Relaxed structures from a DFT study of CH3C(C)CHC(C)CH adsorbed on Ru(0001)

They can include metastable forms and reference structures, such as a clean host or a free molecule. Learned potentials proposed many of the starting structures, and made any amorphous part.

A slab (C7H5Ru64), relaxed in rev-vdW-DF2 with the first 32 atoms held:
76
Lattice="10.8425 0 0 -5.4212 9.3898 0 0 0 25" pbc="T T F"
Ru 0 1.565 6
Ru 2.711 1.565 6
Ru 5.421 1.565 6
Ru 8.132 1.565 6
Ru -1.355 3.912 6
Ru 1.355 3.912 6
Ru 4.066 3.912 6
Ru 6.777 3.912 6
Ru -2.711 6.26 6
Ru 0 6.26 6
Ru 2.711 6.26 6
Ru 5.421 6.26 6
Ru -4.066 8.607 6
Ru -1.355 8.607 6
Ru 1.355 8.607 6
Ru 4.066 8.607 6
Ru 1.355 0.783 8.138
Ru 4.066 0.783 8.138
Ru 6.777 0.783 8.138
Ru 9.487 0.783 8.138
Ru 0 3.13 8.138
Ru 2.711 3.13 8.138
Ru 5.421 3.13 8.138
Ru 8.132 3.13 8.138
Ru -1.355 5.477 8.138
Ru 1.355 5.477 8.138
Ru 4.066 5.477 8.138
Ru 6.777 5.477 8.138
Ru -2.711 7.825 8.138
Ru 0 7.825 8.138
Ru 2.711 7.825 8.138
Ru 5.421 7.825 8.138
Ru 0.032 1.583 10.245
Ru 4.078 8.572 10.234
Ru 2.72 1.554 10.29
Ru 5.431 1.56 10.262
Ru 8.105 1.569 10.251
Ru -1.355 3.911 10.284
Ru 1.357 3.913 10.262
Ru 4.072 3.901 10.278
Ru 6.784 3.892 10.281
Ru 5.428 6.246 10.259
Ru -2.711 6.268 10.271
Ru 0.01 6.262 10.271
Ru 2.726 6.253 10.259
Ru -4.058 8.59 10.259
Ru -1.362 8.608 10.283
Ru 1.365 8.615 10.291
Ru 4.133 0.8 12.341
Ru 9.505 0.865 12.282
Ru 2.721 3.14 12.325
Ru 5.409 3.138 12.331
Ru 0.028 3.2 12.326
Ru 4.083 5.432 12.329
Ru 6.771 5.441 12.327
Ru -1.361 5.51 12.33
Ru 1.362 5.486 12.332
Ru -0.005 7.829 12.342
Ru 1.358 0.881 12.415
Ru 8.141 3.169 12.358
Ru -2.687 7.825 12.449
Ru 2.622 7.754 12.388
Ru 5.422 7.763 12.447
Ru 6.794 0.773 12.479
C 3.985 8.515 13.576
C -4.089 8.607 13.677
C 8.194 1.207 13.987
C 9.38 0.369 14.312
C 1.118 0.288 14.614
H 8.125 2.163 14.559
C -0.174 0.922 14.707
H 3.189 0.435 15.206
H -0.196 1.883 15.237
C 2.196 0.729 15.573
H 2.181 1.821 15.716
H 2.038 0.253 16.556

A slab (C7H5Ru64), relaxed in rev-vdW-DF2 with the first 32 atoms held:
76
Lattice="10.8425 0 0 -5.4212 9.3898 0 0 0 25" pbc="T T F"
Ru 0 1.565 6
Ru 2.711 1.565 6
Ru 5.421 1.565 6
Ru 8.132 1.565 6
Ru -1.355 3.912 6
Ru 1.355 3.912 6
Ru 4.066 3.912 6
Ru 6.777 3.912 6
Ru -2.711 6.26 6
Ru 0 6.26 6
Ru 2.711 6.26 6
Ru 5.421 6.26 6
Ru -4.066 8.607 6
Ru -1.355 8.607 6
Ru 1.355 8.607 6
Ru 4.066 8.607 6
Ru 1.355 0.783 8.138
Ru 4.066 0.783 8.138
Ru 6.777 0.783 8.138
Ru 9.487 0.783 8.138
Ru 0 3.13 8.138
Ru 2.711 3.13 8.138
Ru 5.421 3.13 8.138
Ru 8.132 3.13 8.138
Ru -1.355 5.477 8.138
Ru 1.355 5.477 8.138
Ru 4.066 5.477 8.138
Ru 6.777 5.477 8.138
Ru -2.711 7.825 8.138
Ru 0 7.825 8.138
Ru 2.711 7.825 8.138
Ru 5.421 7.825 8.138
Ru 4.078 3.911 10.241
Ru 0 1.561 10.263
Ru 2.719 1.567 10.271
Ru 5.432 1.562 10.265
Ru 8.154 1.555 10.273
Ru -1.363 3.913 10.252
Ru 1.362 3.906 10.284
Ru 6.783 3.913 10.279
Ru -2.697 6.246 10.271
Ru 0.01 6.248 10.269
Ru 5.416 6.25 10.274
Ru 2.724 6.254 10.274
Ru -4.081 8.596 10.265
Ru -1.354 8.604 10.265
Ru 1.36 8.606 10.262
Ru 4.07 8.607 10.276
Ru 4.07 0.776 12.33
Ru 6.813 0.791 12.338
Ru 5.401 3.117 12.327
Ru 1.384 5.537 12.345
Ru 4.068 5.458 12.322
Ru 6.748 5.492 12.33
Ru -2.719 7.816 12.326
Ru -0.01 7.812 12.326
Ru 2.699 7.837 12.331
Ru 5.412 7.775 12.329
Ru 1.455 0.699 12.369
Ru 9.441 0.716 12.437
Ru 2.705 3.112 12.419
Ru 8.024 3.098 12.392
Ru -1.367 5.582 12.403
Ru -0.005 3.186 12.477
C 0.085 1.393 13.612
C -1.53 4.022 13.622
C 1.54 3.314 14.092
C 0.42 2.497 14.493
H 1.697 4.196 14.741
C -1.526 3.802 15.068
C -0.532 2.996 15.516
H 7.261 4.114 15.613
H -2.548 5.537 15.812
C 8.265 4.442 15.926
H -0.408 2.722 16.567
H 8.408 4.188 16.984

A slab (C7H5Ru64), relaxed in rev-vdW-DF2 with the first 32 atoms held:
76
Lattice="10.8425 0 0 -5.4212 9.3898 0 0 0 25" pbc="T T F"
Ru 0 1.565 6
Ru 2.711 1.565 6
Ru 5.421 1.565 6
Ru 8.132 1.565 6
Ru -1.355 3.912 6
Ru 1.355 3.912 6
Ru 4.066 3.912 6
Ru 6.777 3.912 6
Ru -2.711 6.26 6
Ru 0 6.26 6
Ru 2.711 6.26 6
Ru 5.421 6.26 6
Ru -4.066 8.607 6
Ru -1.355 8.607 6
Ru 1.355 8.607 6
Ru 4.066 8.607 6
Ru 1.355 0.783 8.138
Ru 4.066 0.783 8.138
Ru 6.777 0.783 8.138
Ru 9.487 0.783 8.138
Ru 0 3.13 8.138
Ru 2.711 3.13 8.138
Ru 5.421 3.13 8.138
Ru 8.132 3.13 8.138
Ru -1.355 5.477 8.138
Ru 1.355 5.477 8.138
Ru 4.066 5.477 8.138
Ru 6.777 5.477 8.138
Ru -2.711 7.825 8.138
Ru 0 7.825 8.138
Ru 2.711 7.825 8.138
Ru 5.421 7.825 8.138
Ru 0.004 1.575 10.219
Ru 6.77 3.905 10.24
Ru 4.055 8.601 10.246
Ru 2.717 1.577 10.268
Ru 5.433 1.564 10.28
Ru 8.135 1.571 10.272
Ru -1.338 3.898 10.28
Ru 1.351 3.901 10.269
Ru 4.087 3.92 10.275
Ru -2.704 6.244 10.259
Ru 0.002 6.26 10.267
Ru 2.722 6.256 10.275
Ru 5.439 6.258 10.274
Ru -4.047 8.611 10.259
Ru -1.349 8.608 10.251
Ru 1.363 8.602 10.272
Ru 4.096 0.805 12.321
Ru 6.782 0.786 12.326
Ru 5.436 3.147 12.326
Ru 2.752 3.171 12.325
Ru 8.099 3.173 12.323
Ru -1.309 5.444 12.337
Ru 1.349 5.465 12.332
Ru 4.036 5.456 12.339
Ru -0.006 7.814 12.326
Ru 2.677 7.802 12.323
Ru 9.441 0.748 12.354
Ru 1.448 0.782 12.416
Ru -0.008 3.167 12.449
Ru 6.791 5.482 12.434
Ru 5.359 7.838 12.434
Ru -2.623 7.865 12.465
C 0.035 1.551 13.639
C 6.715 6.938 13.747
C -3.299 9.1 14.036
C -4.453 8.215 14.339
C 10.106 0.719 14.516
C 5.046 8.677 14.588
H 2.74 0.079 14.864
H 4.349 8.01 15.106
H 8.809 2.278 15.256
C 9.142 1.269 15.537
H 8.257 0.621 15.639
H 9.633 1.329 16.525

A slab (C7H5Ru64), relaxed in rev-vdW-DF2 with the first 32 atoms held:
76
Lattice="10.8425 0 0 -5.4212 9.3898 0 0 0 25" pbc="T T F"
Ru 0 1.565 6
Ru 2.711 1.565 6
Ru 5.421 1.565 6
Ru 8.132 1.565 6
Ru -1.355 3.912 6
Ru 1.355 3.912 6
Ru 4.066 3.912 6
Ru 6.777 3.912 6
Ru -2.711 6.26 6
Ru 0 6.26 6
Ru 2.711 6.26 6
Ru 5.421 6.26 6
Ru -4.066 8.607 6
Ru -1.355 8.607 6
Ru 1.355 8.607 6
Ru 4.066 8.607 6
Ru 1.355 0.783 8.138
Ru 4.066 0.783 8.138
Ru 6.777 0.783 8.138
Ru 9.487 0.783 8.138
Ru 0 3.13 8.138
Ru 2.711 3.13 8.138
Ru 5.421 3.13 8.138
Ru 8.132 3.13 8.138
Ru -1.355 5.477 8.138
Ru 1.355 5.477 8.138
Ru 4.066 5.477 8.138
Ru 6.777 5.477 8.138
Ru -2.711 7.825 8.138
Ru 0 7.825 8.138
Ru 2.711 7.825 8.138
Ru 5.421 7.825 8.138
Ru 2.71 6.207 10.229
Ru 1.309 8.626 10.219
Ru 4.127 8.621 10.218
Ru -0.001 1.558 10.26
Ru 2.722 1.567 10.282
Ru 5.419 1.558 10.282
Ru 8.141 1.558 10.308
Ru -1.349 3.908 10.276
Ru 1.358 3.898 10.267
Ru 4.078 3.91 10.287
Ru 6.774 3.919 10.28
Ru -2.714 6.262 10.276
Ru 0.003 6.27 10.292
Ru 5.441 6.268 10.269
Ru -4.057 8.604 10.273
Ru -1.33 8.595 10.277
Ru 2.692 7.796 12.185
Ru 1.387 0.789 12.33
Ru 4.034 0.789 12.333
Ru -0.011 3.108 12.334
Ru 2.71 3.103 12.332
Ru 5.418 3.085 12.333
Ru 8.137 3.156 12.339
Ru 1.311 5.412 12.326
Ru -1.374 5.481 12.341
Ru -2.659 7.846 12.342
Ru 6.78 0.809 12.378
Ru 9.486 0.844 12.42
Ru 3.977 5.419 12.435
Ru 6.8 5.456 12.442
Ru 0.016 7.794 12.476
Ru 5.447 7.868 12.492
C 3.976 8.649 13.636
C 5.432 6.263 13.684
C 1.522 8.43 13.845
C 2.879 7.884 14.238
H 6.807 0.113 14.255
C 4.405 5.817 14.589
C 3.125 6.481 14.565
H 2.295 5.948 15.049
H 5.433 4.024 15.206
C 4.623 4.682 15.554
H 3.707 4.084 15.681
H 4.91 5.084 16.541
